Relaxed structures: Pnma GeSe(100) on R-3c Ga2O3(10-11)

4 cells of GeSe(100) on 3 of Ga2O3(10-11), with [021] along [2-31-1]; the film is strained by +2.8% and −1.2% in the plane and −0.4% along its normal. The learned potential PET-MAD placed the film on the substrate, for up to three pairs of terminations. DFT then relaxed up to 6 Å on each side of the interface, with the rest of the substrate held and the rest of the film rigid, and the same atoms of each slab alone.

The strained slab of Pnma GeSe(100) alone (40 Ge and 40 Se atoms), relaxed in r2SCAN+rVV10:
80
Lattice="-7.4782 -4.6996 0 7.4782 -4.6996 0 0 0 38.4" pbc="T T F"
Ge -5.832 -4.688 6.933
Ge -2.095 -4.69 6.931
Ge 1.645 -4.69 6.93
Ge 5.385 -4.69 6.931
Se -0.224 -7.67 7.146
Se -3.963 -2.969 7.146
Se -0.225 -2.972 7.148
Se 3.515 -2.972 7.147
Se -5.833 -5.308 9.397
Se -2.095 -5.307 9.396
Se 1.645 -5.308 9.395
Se 5.385 -5.308 9.396
Ge -0.226 -7.029 9.628
Ge 3.515 -7.03 9.629
Ge -0.224 -2.331 9.63
Ge 3.515 -2.332 9.629
Ge 1.646 -8.183 12.378
Ge -2.093 -3.483 12.378
Ge 1.646 -3.483 12.378
Ge 5.385 -3.483 12.378
Se -3.965 -5.181 12.67
Se -0.226 -5.181 12.67
Se 3.513 -5.181 12.67
Se -0.226 -0.482 12.67
Se -2.098 -7.532 14.871
Se 1.641 -7.532 14.871
Se -2.098 -2.832 14.871
Se 1.641 -2.832 14.871
Ge -3.969 -5.83 15.16
Ge -0.23 -5.83 15.16
Ge 3.509 -5.83 15.16
Ge -0.23 -1.131 15.16
Ge -5.839 -4.663 17.811
Ge -2.1 -4.663 17.811
Ge 1.639 -4.662 17.811
Ge 5.378 -4.662 17.811
Se -0.228 -7.665 18.105
Se -3.968 -2.965 18.105
Se -0.229 -2.965 18.105
Se 3.511 -2.965 18.105
Se -5.835 -5.315 20.299
Se -2.096 -5.315 20.299
Se 1.643 -5.315 20.299
Se 5.382 -5.315 20.299
Ge -0.225 -7.016 20.591
Ge 3.514 -7.016 20.591
Ge -0.225 -2.316 20.591
Ge 3.514 -2.316 20.591
Ge 1.646 -8.183 23.242
Ge -2.093 -3.483 23.242
Ge 1.646 -3.483 23.242
Ge 5.385 -3.483 23.242
Se -3.965 -5.181 23.534
Se -0.226 -5.181 23.534
Se 3.513 -5.181 23.534
Se -0.226 -0.482 23.534
Se -2.098 -7.532 25.734
Se 1.641 -7.532 25.734
Se -2.098 -2.832 25.734
Se 1.641 -2.832 25.734
Ge -3.969 -5.83 26.024
Ge -0.23 -5.83 26.024
Ge 3.509 -5.83 26.024
Ge -0.23 -1.131 26.024
Ge -5.849 -4.684 28.798
Ge -2.11 -4.684 28.798
Ge 1.63 -4.684 28.798
Ge 5.369 -4.684 28.798
Se -0.237 -7.666 29.041
Se -3.976 -2.967 29.041
Se -0.237 -2.967 29.041
Se 3.502 -2.967 29.041
Se -5.846 -5.334 31.264
Se -2.107 -5.334 31.264
Se 1.633 -5.334 31.264
Se 5.372 -5.334 31.264
Ge -0.238 -7.05 31.505
Ge 3.501 -7.05 31.505
Ge -0.238 -2.35 31.505
Ge 3.501 -2.35 31.505
